Relaxed point defects in Sr3W2O9 (C2/c)

Each is one defect in a periodic cell, named by the atoms that it adds and removes. Nearby atoms may have rearranged, and its site needn't be the most stable one. Unless it was free, the lattice is the bulk crystal's, which may come from another functional.

One interstitial Co atom (CoO54Sr18W12, net moment 1 μB), relaxed in r2SCAN with the lattice free:
85
Lattice="-9.6951 -0.0025 -0.0133 -4.8455 8.3807 0.0083 -6.4774 16.7382 -13.5261" pbc="T T T"
Sr -10.514 18.118 -12.723
Sr -15.386 20.928 -12.699
Sr -20.18 23.729 -12.686
O -12.792 16.844 -12.366
O -17.595 19.662 -12.395
O -12.725 22.437 -12.379
O -8.302 16.787 -12.25
O -15.343 17.911 -12.311
O -13.185 19.611 -12.293
O -10.477 20.689 -12.299
O -17.999 22.387 -12.29
O -15.301 23.456 -12.287
W -13.749 18.114 -11.456
W -18.583 20.88 -11.455
W -8.854 15.255 -11.443
O -14.409 16.402 -10.283
O -12.02 18.183 -10.315
O -9.456 19.233 -10.315
O -16.821 20.975 -10.252
O -9.49 13.66 -10.25
Sr -12.134 15.264 -10.188
O -7.244 15.379 -10.169
Sr -16.901 18.078 -10.157
O -9.816 16.419 -10.07
Sr -12.093 20.898 -10.118
O -14.58 13.597 -10.035
O -14.569 19.17 -10.002
W -10.467 18.042 -9.139
W -10.496 12.526 -8.906
W -15.306 15.309 -8.894
O -6.2 11.208 -8.179
O -11.085 14.013 -8.072
O -11.481 11.284 -8.001
O -8.919 12.331 -7.989
O -6.61 14.059 -7.984
O -13.753 15.082 -7.983
O -15.893 16.793 -8.05
O -11.548 16.873 -8.035
O -8.885 17.828 -8.04
Sr -8.851 15.301 -7.653
Sr -8.884 9.788 -7.596
Sr -13.761 12.538 -7.613
Co -5.662 9.768 -6.769
Sr -12.135 9.745 -5.956
Sr -7.318 12.615 -5.878
Sr -12.104 15.376 -5.93
O -12.1 7.202 -5.563
O -9.539 8.25 -5.55
O -12.112 12.832 -5.56
O -7.285 10.088 -5.49
O -14.317 11.041 -5.509
O -9.972 11.121 -5.494
O -14.78 13.901 -5.472
O -9.56 13.857 -5.546
O -5.124 8.328 -5.359
W -10.523 7.007 -4.645
W -10.559 12.605 -4.65
W -5.703 9.875 -4.391
O -6.44 5.936 -3.517
O -11.296 8.744 -3.541
O -6.354 11.498 -3.46
Sr -8.885 4.27 -3.364
Sr -4.077 7.018 -3.412
Sr -8.964 9.836 -3.386
O -8.926 12.538 -3.361
O -11.529 5.873 -3.302
O -9.044 6.939 -3.291
O -11.456 11.513 -3.26
O -6.714 8.684 -3.215
O -13.845 9.731 -3.228
W -2.47 4.281 -2.095
W -7.282 7.034 -2.088
W -12.116 9.801 -2.088
O -3.023 2.749 -1.288
O -10.564 4.458 -1.256
O -7.866 5.527 -1.253
O -12.68 8.303 -1.25
O -5.676 1.623 -1.241
O -8.227 2.69 -1.186
O -3.445 5.479 -1.152
O -5.693 7.228 -1.231
O -8.27 8.252 -1.149
Sr -5.684 4.185 -0.858
Sr -0.811 1.418 -0.815
Sr -10.479 6.986 -0.844
